Relaxed structures from a DFT study of Ru(0001) under a methylated silica monolayer that faces it with 4 methyl groups per Si8O12 cell

They can include metastable forms and reference structures, such as a clean host or a free molecule. Learned potentials proposed many of the starting structures, and made any amorphous part.

A slab (Ru52), relaxed in r2SCAN+rVV10 with the first 26 atoms held:
52
Lattice="9.4392 2.3356 0 -6.7423 7.0068 0 0 0 30" pbc="T T F"
Ru 0 1.557 7.5
Ru 2.697 1.557 7.5
Ru 5.394 1.557 7.5
Ru -1.348 3.893 7.5
Ru 1.348 3.893 7.5
Ru 4.045 3.893 7.5
Ru 6.742 3.893 7.5
Ru -5.394 6.228 7.5
Ru -2.697 6.228 7.5
Ru 0 6.228 7.5
Ru 2.697 6.228 7.5
Ru 5.394 6.228 7.5
Ru 1.348 8.564 7.5
Ru 0 0 9.626
Ru -1.348 2.336 9.626
Ru 1.348 2.336 9.626
Ru 4.045 2.336 9.626
Ru 6.742 2.336 9.626
Ru -2.697 4.671 9.626
Ru 0 4.671 9.626
Ru 2.697 4.671 9.626
Ru 5.394 4.671 9.626
Ru -4.045 7.007 9.626
Ru -1.348 7.007 9.626
Ru 1.348 7.007 9.626
Ru 4.045 7.007 9.626
Ru 0 1.557 11.757
Ru 2.697 1.557 11.757
Ru 5.394 1.557 11.757
Ru -1.348 3.893 11.757
Ru 1.348 3.893 11.757
Ru 4.045 3.893 11.757
Ru 6.742 3.893 11.757
Ru -5.394 6.228 11.757
Ru -2.697 6.228 11.757
Ru 0 6.228 11.757
Ru 2.697 6.228 11.757
Ru 5.394 6.228 11.757
Ru 1.348 8.564 11.757
Ru 0 0 13.805
Ru -1.348 2.336 13.805
Ru 1.348 2.336 13.805
Ru 4.045 2.336 13.805
Ru 6.742 2.336 13.805
Ru -2.697 4.671 13.805
Ru 0 4.671 13.805
Ru 2.697 4.671 13.805
Ru 5.394 4.671 13.805
Ru -4.045 7.007 13.805
Ru -1.348 7.007 13.805
Ru 1.348 7.007 13.805
Ru 4.045 7.007 13.805

A slab (C8H24O12Ru52Si8), relaxed in r2SCAN+rVV10 with the first 26 atoms held:
104
Lattice="9.4392 2.3356 0 -6.7423 7.0068 0 0 0 30" pbc="T T F"
Ru 0 1.557 7.5
Ru 2.697 1.557 7.5
Ru 5.394 1.557 7.5
Ru -1.348 3.893 7.5
Ru 1.348 3.893 7.5
Ru 4.045 3.893 7.5
Ru 6.742 3.893 7.5
Ru -5.394 6.228 7.5
Ru -2.697 6.228 7.5
Ru 0 6.228 7.5
Ru 2.697 6.228 7.5
Ru 5.394 6.228 7.5
Ru 1.348 8.564 7.5
Ru 0 0 9.626
Ru -1.348 2.336 9.626
Ru 1.348 2.336 9.626
Ru 4.045 2.336 9.626
Ru 6.742 2.336 9.626
Ru -2.697 4.671 9.626
Ru 0 4.671 9.626
Ru 2.697 4.671 9.626
Ru 5.394 4.671 9.626
Ru -4.045 7.007 9.626
Ru -1.348 7.007 9.626
Ru 1.348 7.007 9.626
Ru 4.045 7.007 9.626
Ru -0.001 1.559 11.752
Ru 2.699 1.559 11.762
Ru 5.392 1.557 11.75
Ru -1.351 3.891 11.756
Ru 1.35 3.892 11.758
Ru 4.046 3.891 11.765
Ru 6.743 3.891 11.764
Ru -5.395 6.227 11.756
Ru -2.695 6.227 11.766
Ru -0.001 6.23 11.756
Ru 2.698 6.228 11.754
Ru 5.393 6.231 11.754
Ru 1.348 8.564 11.76
Ru -1.334 2.329 13.801
Ru 1.347 2.342 13.799
Ru 4.041 2.335 13.803
Ru 6.746 2.33 13.808
Ru 9.428 2.337 13.8
Ru -2.687 4.676 13.798
Ru -0.005 4.673 13.812
Ru 2.693 4.67 13.803
Ru 5.392 4.675 13.827
Ru -4.042 7.007 13.822
Ru -1.349 7.006 13.803
Ru 1.359 7.004 13.801
Ru 4.029 7.007 13.796
H 4.977 4.87 16.153
H -3.77 7.205 16.298
H 7.227 1.837 16.52
H 1.016 3.644 16.645
H -4.796 5.779 16.625
H 1.247 0.398 16.706
H -3.184 3.663 16.691
H 6.555 4.254 16.734
H -0.445 4.637 16.716
H -0.419 7.354 16.788
C 5.795 5.025 16.882
C -4.598 6.815 16.914
H 5.554 1.905 17.128
H 1.136 5.334 17.149
C 0.513 4.437 17.21
C -0.246 8.361 17.182
Si 5.083 4.975 18.585
Si -4.157 6.925 18.701
O 4.252 3.593 18.793
O 4.057 6.207 18.78
O 1.772 7.438 18.944
Si 0.384 8.286 18.913
O -0.556 2.514 19.021
Si 0.284 3.912 18.96
O -2.771 6.106 18.975
O 2.824 1.448 19.143
O 7.429 2.738 19.525
O -5.377 6.341 19.614
Si 3.118 2.913 19.745
O 1.733 3.761 19.686
O 6.285 5.092 19.684
Si 3.221 7.279 19.664
O -0.544 4.984 19.85
O -0.735 7.595 19.877
Si -1.763 1.936 19.957
Si -1.568 6.21 20.078
C 3 6.751 21.414
H 4.657 2.281 21.533
C 3.727 2.851 21.482
H 2.377 5.855 21.463
C -1.318 2.051 21.739
C -2.269 6.126 21.779
H -0.41 1.475 21.934
H 3.928 3.859 21.851
H -2.771 5.166 21.917
H 3.959 6.541 21.893
H -3.005 6.914 21.945
H -1.126 3.087 22.029
H 2.504 7.538 21.988
H 2.997 2.391 22.151
H 7.324 3.994 22.374
H -1.492 6.22 22.54

A slab (C8H24O12Ru52Si8), relaxed in r2SCAN+rVV10 with the first 26 atoms held:
104
Lattice="9.4392 2.3356 0 -6.7423 7.0068 0 0 0 30" pbc="T T F"
Ru 0 1.557 7.5
Ru 2.697 1.557 7.5
Ru 5.394 1.557 7.5
Ru -1.348 3.893 7.5
Ru 1.348 3.893 7.5
Ru 4.045 3.893 7.5
Ru 6.742 3.893 7.5
Ru -5.394 6.228 7.5
Ru -2.697 6.228 7.5
Ru 0 6.228 7.5
Ru 2.697 6.228 7.5
Ru 5.394 6.228 7.5
Ru 1.348 8.564 7.5
Ru 0 0 9.626
Ru -1.348 2.336 9.626
Ru 1.348 2.336 9.626
Ru 4.045 2.336 9.626
Ru 6.742 2.336 9.626
Ru -2.697 4.671 9.626
Ru 0 4.671 9.626
Ru 2.697 4.671 9.626
Ru 5.394 4.671 9.626
Ru -4.045 7.007 9.626
Ru -1.348 7.007 9.626
Ru 1.348 7.007 9.626
Ru 4.045 7.007 9.626
Ru 5.392 1.558 11.75
Ru 0 1.555 11.759
Ru 2.697 1.557 11.769
Ru -1.349 3.893 11.753
Ru 1.349 3.895 11.754
Ru 4.043 3.891 11.757
Ru 6.744 3.893 11.758
Ru -5.395 6.227 11.753
Ru -2.697 6.229 11.76
Ru -0.001 6.228 11.762
Ru 2.7 6.227 11.758
Ru 5.392 6.23 11.76
Ru 1.348 8.566 11.761
Ru -1.354 2.333 13.8
Ru 1.348 2.34 13.818
Ru 4.049 2.332 13.801
Ru 6.744 2.335 13.801
Ru 9.434 2.339 13.8
Ru -2.686 4.666 13.803
Ru -0.011 4.678 13.799
Ru 2.698 4.672 13.798
Ru 5.392 4.675 13.818
Ru -4.044 7.003 13.819
Ru -1.347 7.01 13.803
Ru 1.347 7.005 13.817
Ru 4.045 7.005 13.799
H 0.576 2.412 16.228
H -3.195 6.606 16.344
H 5.06 4.828 16.388
H 0.894 6.795 16.543
H 1.012 4.049 16.75
H 2.052 8.134 16.652
H 4.918 3.096 16.766
H 6.481 3.917 16.943
H 2.61 6.464 16.873
H -4.747 7.3 16.872
H 2.168 2.728 16.979
C 1.106 2.989 17.003
H -4.444 5.565 17.046
C 5.4 4.031 17.067
C -3.983 6.556 17.108
C 1.788 7.157 17.069
Si 0.359 2.64 18.652
O -1.148 3.229 18.715
Si 4.987 4.477 18.808
Si -3.239 6.797 18.777
O 0.279 1.041 18.918
O 4.314 1.2 18.861
Si 1.458 7.311 18.876
O 3.381 4.671 18.952
O -2.161 5.625 19.103
O 0.207 8.306 19.108
O 5.718 5.863 19.232
Si -2.228 4.076 19.585
O 1.132 5.867 19.562
O 2.765 7.887 19.655
Si 5.547 1.703 19.81
O 1.282 3.279 19.841
O 5.477 3.327 19.859
Si 2.136 4.658 20.001
O -4.369 6.786 19.953
Si -5.982 6.967 20.04
C -1.895 3.94 21.392
H -1.154 6.942 21.499
C -1.312 8.023 21.516
H -0.882 4.271 21.63
C 0.284 0.477 21.741
H -2.002 2.906 21.726
C 2.72 4.823 21.738
H 8.637 2.906 21.819
H 3.29 5.748 21.849
H 4.446 1.207 21.95
H 0.726 1.443 21.991
H 3.372 3.99 22.008
H -2.601 4.554 21.957
H -0.558 8.466 22.169
H 1.886 4.849 22.442
H -6.129 6.752 22.481

A slab (C8H24O12Ru52Si8), relaxed in r2SCAN+rVV10 with the first 26 atoms held:
104
Lattice="9.4392 2.3356 0 -6.7423 7.0068 0 0 0 30" pbc="T T F"
Ru 0 1.557 7.5
Ru 2.697 1.557 7.5
Ru 5.394 1.557 7.5
Ru -1.348 3.893 7.5
Ru 1.348 3.893 7.5
Ru 4.045 3.893 7.5
Ru 6.742 3.893 7.5
Ru -5.394 6.228 7.5
Ru -2.697 6.228 7.5
Ru 0 6.228 7.5
Ru 2.697 6.228 7.5
Ru 5.394 6.228 7.5
Ru 1.348 8.564 7.5
Ru 0 0 9.626
Ru -1.348 2.336 9.626
Ru 1.348 2.336 9.626
Ru 4.045 2.336 9.626
Ru 6.742 2.336 9.626
Ru -2.697 4.671 9.626
Ru 0 4.671 9.626
Ru 2.697 4.671 9.626
Ru 5.394 4.671 9.626
Ru -4.045 7.007 9.626
Ru -1.348 7.007 9.626
Ru 1.348 7.007 9.626
Ru 4.045 7.007 9.626
Ru 0 1.556 11.756
Ru 2.698 1.557 11.761
Ru 5.396 1.555 11.756
Ru -1.346 3.893 11.759
Ru 1.348 3.895 11.754
Ru 4.044 3.895 11.756
Ru 6.742 3.892 11.754
Ru -5.394 6.227 11.752
Ru -2.697 6.232 11.756
Ru -0.001 6.226 11.757
Ru 2.699 6.229 11.762
Ru 5.393 6.228 11.764
Ru 1.348 8.565 11.763
Ru 0.006 0.004 13.803
Ru -1.351 2.332 13.803
Ru 1.349 2.341 13.805
Ru 4.044 2.331 13.812
Ru 6.745 2.342 13.799
Ru -2.697 4.673 13.817
Ru 0.002 4.659 13.799
Ru 2.701 4.665 13.801
Ru 5.394 4.675 13.803
Ru -4.05 7.009 13.802
Ru -1.355 7.011 13.796
Ru 1.347 7.005 13.83
Ru 4.051 7.007 13.803
H 1.404 6.291 16.118
H -3.221 5.203 16.365
H 4.861 2.224 16.459
H 0.425 2.415 16.744
H 0.667 0.665 16.769
H 4.995 3.966 16.754
H -1.673 4.455 16.824
H 0.213 7.443 16.789
H 1.934 7.869 16.766
H -0.974 1.336 16.881
H -1.873 6.214 16.916
C 1.225 7.048 16.903
H 3.448 3.146 17.017
C 4.533 3.041 17.114
C -2.378 5.256 17.069
C 0.067 1.48 17.189
Si 1.47 6.259 18.553
O 0.548 4.933 18.73
O 3.016 5.819 18.707
Si -3.021 5.089 18.787
Si 5 2.71 18.865
O 5.6 6.033 18.907
Si 0.22 1.547 19.022
O 6.616 2.561 18.991
O -4.028 6.306 19.181
O 4.379 1.311 19.409
O 1.777 1.739 19.463
O -0.637 2.785 19.63
O 9.122 2.522 19.736
Si 4.274 5.503 19.682
O 1.044 7.284 19.747
O 4.452 3.893 19.845
Si -0.379 4.357 19.945
O -1.824 5.103 19.898
Si -3.785 7.731 19.934
Si 0.92 8.878 20.036
H 3.834 7.35 21.207
C 4.053 6.288 21.333
H 1.37 4.077 21.621
C 0.398 4.577 21.599
C 7.141 2.124 21.782
H 0.544 5.633 21.832
C -3.763 7.545 21.765
H 3.226 5.833 21.881
H 4.957 6.193 21.94
H 6.169 1.658 21.962
H 7.051 3.189 22.004
H -2.998 6.828 22.068
H -4.728 7.195 22.138
H 3.198 1.497 22.243
H -0.224 4.132 22.378
H 1.118 8.694 22.478

A slab (C8H24O12Ru52Si8), relaxed in r2SCAN+rVV10 with the first 26 atoms held:
104
Lattice="9.4392 2.3356 0 -6.7423 7.0068 0 0 0 30" pbc="T T F"
Ru 0 1.557 7.5
Ru 2.697 1.557 7.5
Ru 5.394 1.557 7.5
Ru -1.348 3.893 7.5
Ru 1.348 3.893 7.5
Ru 4.045 3.893 7.5
Ru 6.742 3.893 7.5
Ru -5.394 6.228 7.5
Ru -2.697 6.228 7.5
Ru 0 6.228 7.5
Ru 2.697 6.228 7.5
Ru 5.394 6.228 7.5
Ru 1.348 8.564 7.5
Ru 0 0 9.626
Ru -1.348 2.336 9.626
Ru 1.348 2.336 9.626
Ru 4.045 2.336 9.626
Ru 6.742 2.336 9.626
Ru -2.697 4.671 9.626
Ru 0 4.671 9.626
Ru 2.697 4.671 9.626
Ru 5.394 4.671 9.626
Ru -4.045 7.007 9.626
Ru -1.348 7.007 9.626
Ru 1.348 7.007 9.626
Ru 4.045 7.007 9.626
Ru 0 1.556 11.758
Ru 2.697 1.556 11.762
Ru 5.396 1.555 11.756
Ru -1.348 3.893 11.766
Ru 1.347 3.894 11.75
Ru 4.046 3.894 11.759
Ru 6.742 3.892 11.757
Ru -5.394 6.228 11.752
Ru -2.696 6.231 11.755
Ru -0.002 6.226 11.758
Ru 2.699 6.229 11.759
Ru 5.393 6.227 11.761
Ru 1.347 8.565 11.761
Ru -1.348 2.331 13.814
Ru 1.354 2.339 13.803
Ru 4.044 2.334 13.812
Ru 6.742 2.335 13.803
Ru -2.696 4.673 13.819
Ru 0.004 4.666 13.798
Ru 2.701 4.665 13.801
Ru 5.389 4.672 13.803
Ru -6.734 7.004 13.802
Ru -4.054 7.015 13.801
Ru -1.348 7.011 13.798
Ru 1.346 7.01 13.819
Ru 4.042 7.005 13.8
H -3.288 4.735 16.239
H 0.838 6.199 16.348
H -0.138 1.65 16.441
H 3.913 2.155 16.739
H -3.029 6.427 16.715
H 5.015 3.537 16.799
H 2.544 6.13 16.834
H 1.692 7.685 16.832
H 7.61 4.211 16.927
H -1.724 5.248 16.924
H 5.649 1.891 16.999
H -0.684 3.229 17.021
C -2.805 5.39 16.983
C 1.585 6.615 17.038
C -0.796 2.152 17.161
C 4.809 2.552 17.231
Si -3.465 4.986 18.657
O -4.991 5.506 18.762
Si 1.073 6.329 18.785
Si -0.314 1.653 18.867
O 5.983 5.72 18.919
O 9.097 2.372 18.974
Si 4.55 2.697 19.05
O -0.38 7.008 19.041
O 0.908 4.747 19.112
O 1.188 2.155 19.237
O 3.316 3.704 19.369
O 4.202 1.265 19.745
Si 3.192 8.207 19.725
O 5.885 3.266 19.787
Si 1.764 3.56 19.824
O -2.551 5.655 19.831
O 2.184 6.928 19.821
O -1.308 2.277 20.003
Si 6.512 4.731 20.102
Si -1.629 6.969 20.087
H -4.971 7.204 21.31
C -5.677 6.374 21.402
C 1.608 3.639 21.658
C 6.028 5.314 21.779
C -1.047 6.963 21.832
H 4.94 5.388 21.851
H -5.171 5.554 21.915
H 0.568 3.496 21.96
H -2.983 3.96 21.991
H 1.949 4.608 22.032
H -0.445 6.075 22.038
H -0.431 7.843 22.028
H 2.925 9.037 22.022
H 2.21 2.861 22.133
H 6.368 4.616 22.547
H -1.888 6.971 22.529

A slab (C8H24O12Ru52Si8), relaxed in r2SCAN+rVV10 with the first 26 atoms held:
104
Lattice="9.4392 2.3356 0 -6.7423 7.0068 0 0 0 30" pbc="T T F"
Ru 0 1.557 7.5
Ru 2.697 1.557 7.5
Ru 5.394 1.557 7.5
Ru -1.348 3.893 7.5
Ru 1.348 3.893 7.5
Ru 4.045 3.893 7.5
Ru 6.742 3.893 7.5
Ru -5.394 6.228 7.5
Ru -2.697 6.228 7.5
Ru 0 6.228 7.5
Ru 2.697 6.228 7.5
Ru 5.394 6.228 7.5
Ru 1.348 8.564 7.5
Ru 0 0 9.626
Ru -1.348 2.336 9.626
Ru 1.348 2.336 9.626
Ru 4.045 2.336 9.626
Ru 6.742 2.336 9.626
Ru -2.697 4.671 9.626
Ru 0 4.671 9.626
Ru 2.697 4.671 9.626
Ru 5.394 4.671 9.626
Ru -4.045 7.007 9.626
Ru -1.348 7.007 9.626
Ru 1.348 7.007 9.626
Ru 4.045 7.007 9.626
Ru 1.349 8.564 11.749
Ru 0 1.557 11.767
Ru 2.696 1.556 11.755
Ru 5.394 1.558 11.76
Ru -1.349 3.895 11.758
Ru 1.347 3.893 11.752
Ru 4.046 3.895 11.754
Ru 6.74 3.891 11.762
Ru -5.396 6.231 11.76
Ru -2.698 6.226 11.758
Ru 0.002 6.227 11.758
Ru 2.696 6.228 11.766
Ru 5.396 6.228 11.752
Ru -1.35 2.336 13.828
Ru 1.353 2.331 13.804
Ru 4.051 2.337 13.802
Ru 6.74 2.331 13.801
Ru -2.696 4.678 13.795
Ru 0.006 4.675 13.799
Ru 2.693 4.673 13.804
Ru 5.381 4.663 13.797
Ru -4.046 7.015 13.801
Ru -1.352 7.004 13.815
Ru 1.35 7.008 13.803
Ru 4.046 7.007 13.821
Ru 2.696 9.339 13.803
H 7.329 4.355 16.113
H 4.068 7.773 16.327
H -1.262 6.335 16.456
H 2.059 2.21 16.748
H 3.446 3.303 16.729
H 0.311 7.103 16.743
H -0.487 2.351 16.781
H -1.719 3.625 16.79
H 4.181 6.064 16.814
C -1.555 2.552 16.906
H 1.809 3.964 16.884
H -3.83 4.774 16.902
C 4.527 7.076 17.044
H -1.179 8.016 17.027
C -0.718 7.028 17.111
C 2.46 3.134 17.177
Si 7.311 4.276 18.55
O 7.688 2.714 18.693
O 5.702 4.423 18.725
Si 4.05 7.579 18.752
Si -0.751 6.447 18.86
O 2.435 7.597 18.864
Si 2.605 3.013 19.008
O -0.075 4.971 18.976
O -4.836 6.727 19.128
O 3.548 1.753 19.43
O -2.267 6.291 19.423
O 3.251 4.367 19.628
O 1.161 2.792 19.729
Si 1.317 8.47 19.658
O -1.45 2.809 19.751
O 0.018 7.506 19.832
Si 4.738 4.94 19.938
O 4.653 6.563 19.881
Si -3.497 7.234 19.908
Si -0.137 3.725 20.029
H 0.007 0.437 21.172
C 1.901 9.052 21.305
H 5.377 3.298 21.624
C 5.318 4.39 21.596
C -3.688 7.137 21.737
C -0.179 4.312 21.772
H 6.303 4.797 21.828
H 7.837 2.526 21.862
H 2.283 8.223 21.905
H -1.074 4.913 21.95
H 0.694 4.93 21.99
H -3.945 6.12 22.041
H 2.268 0.801 22.088
H -2.756 7.419 22.232
H 4.619 4.707 22.372
H -0.189 3.472 22.47

A slab (C8H24O12Si8), relaxed in r2SCAN+rVV10 with the first 52 atoms held:
52
Lattice="9.4392 2.3356 0 -6.7423 7.0068 0 0 0 30" pbc="T T F"
Si 1.183 5.617 18.635
H 4.615 1.828 16.214
H -2.877 3.603 16.205
H 1.276 5.37 16.189
H -6.243 7.033 16.223
H 3.115 2.604 16.747
H -1.168 3.528 16.656
H 4.612 3.539 16.661
H 7.279 4.402 16.713
H -0.228 6.143 16.715
H -4.536 6.964 16.68
H 1.273 7.075 16.664
H 3.907 7.842 16.77
C 4.195 2.56 16.906
C -2.163 3.144 16.892
C 0.85 6.093 16.888
C -5.532 6.589 16.923
Si -2.602 3.486 18.647
Si 4.551 2.113 18.657
Si -5.973 6.971 18.67
O 0.753 1.572 18.909
O 6.156 2.025 18.898
O 0.546 4.166 18.939
O -2.621 5.088 18.92
O 2.785 5.533 18.897
O 5.369 5.239 18.972
O -2.831 7.68 19.001
O 1.997 8.734 19.006
O -1.53 2.761 19.649
Si 0.103 2.82 19.718
O 3.887 3.216 19.668
Si 3.998 4.846 19.73
O -4.904 6.262 19.686
O 0.502 6.702 19.655
Si 0.615 8.332 19.739
Si -3.271 6.321 19.754
C 7.313 1.879 21.494
C 0.665 2.81 21.472
H 1.757 2.806 21.51
H 7.365 2.97 21.534
C 3.97 5.418 21.48
C -2.706 6.279 21.506
H -1.614 6.282 21.541
H 4.01 6.51 21.51
H 0.308 1.918 21.992
H 0.299 3.685 22.013
H 4.815 5.021 22.046
H 3.051 5.103 21.979
H -3.056 5.376 22.012
H -0.357 8.576 21.981
H -3.075 7.143 22.064
H 1.406 8.475 22.064

A slab (C8H24O12Si8), relaxed in r2SCAN+rVV10 with the first 52 atoms held:
52
Lattice="9.4392 2.3356 0 -6.7423 7.0068 0 0 0 30" pbc="T T F"
Si -0.379 4.907 18.62
H 2.993 1.025 16.165
H 7.02 2.446 16.198
H -0.505 5.261 16.193
H 4.878 5.354 16.528
H 3.158 5.77 16.508
H 4.378 7.052 16.542
H 1.953 2.387 16.616
H 8.722 2.672 16.635
H -1.151 3.674 16.642
C 2.837 1.814 16.903
C 7.787 2.192 16.932
H 3.699 2.485 16.873
C -1.1 4.724 16.935
H -2.113 5.131 16.919
C 4.133 6.054 16.911
H 1.196 8.117 16.905
Si 2.65 1.112 18.595
Si 7.284 2.713 18.625
O 1.125 4.294 18.646
O -5.383 7.134 18.642
O 7.075 4.323 18.666
Si 4.106 6.032 18.751
O -2.791 7.243 19.023
O 5.878 2.025 19.068
O -0.28 6.469 19.059
O 3.649 4.576 19.315
O 3.066 7.138 19.337
O -3.863 4.028 19.363
Si -1.321 7.578 19.637
O 2.453 2.278 19.72
O 8.402 2.307 19.743
O -1.272 4.136 19.749
Si -2.562 3.151 19.793
Si 2.245 3.888 19.761
Si 3.163 8.702 19.773
H 5.825 4.11 21.51
C 1.747 4.408 21.456
C 6.687 4.782 21.482
H 1.596 5.49 21.484
H -4.543 6.147 21.476
C -5.557 6.554 21.457
C -1.352 7.566 21.477
H 1.237 0.598 21.747
H 0.812 3.928 21.754
H 7.57 4.209 21.771
H 4.643 1.261 21.855
H -1.599 6.57 21.851
H -0.379 7.851 21.882
H -2.911 3.234 22.222
H 2.515 4.151 22.188
H 3.287 8.355 22.2

A slab (C8H24O12Si8), relaxed in r2SCAN+rVV10 with the first 52 atoms held:
52
Lattice="9.4392 2.3356 0 -6.7423 7.0068 0 0 0 30" pbc="T T F"
Si -4.326 6.044 18.759
H -0.457 1.954 16.124
H 0.862 6.666 16.175
H 3.825 3.458 16.338
H -1.185 3.55 16.33
H -4.213 5.779 16.315
H 0.13 8.258 16.397
C -0.457 2.85 16.747
H 0.531 3.311 16.689
H 1.849 8.023 16.742
H 3.053 4.983 16.796
H -4.984 7.306 16.765
C 0.863 7.558 16.804
H 4.814 4.822 16.881
H -3.226 7.139 16.875
C 3.869 4.296 17.036
C -4.175 6.616 17.015
Si -0.861 2.453 18.499
O 7.151 4.013 18.579
O -0.95 6.365 18.638
Si 0.472 7.149 18.556
Si 3.748 3.724 18.782
O 3.739 7.537 18.939
O 2.384 2.872 18.985
O 0.224 1.451 19.185
O 4.965 2.735 19.2
O -3.125 5.043 19.198
O 1.566 6.15 19.232
O -0.859 3.797 19.414
O 0.473 8.489 19.478
Si 6.516 2.937 19.631
Si -1.574 5.235 19.637
O 3.812 4.992 19.81
O -4.27 7.312 19.787
Si 1.672 1.718 19.881
Si 3.033 6.417 19.886
C 6.702 3.537 21.363
C -1.399 5.749 21.396
H 6.183 4.49 21.483
C 1.533 2.245 21.639
H 7.756 3.688 21.608
H -1.928 6.689 21.564
C 2.948 6.998 21.63
H 0.941 3.16 21.708
H -0.347 5.898 21.653
H 2.369 7.922 21.685
H 3.949 7.201 22.019
H 2.52 2.447 22.061
H 6.285 2.826 22.078
H -1.811 4.997 22.073
H 1.057 1.477 22.251
H 2.477 6.257 22.278
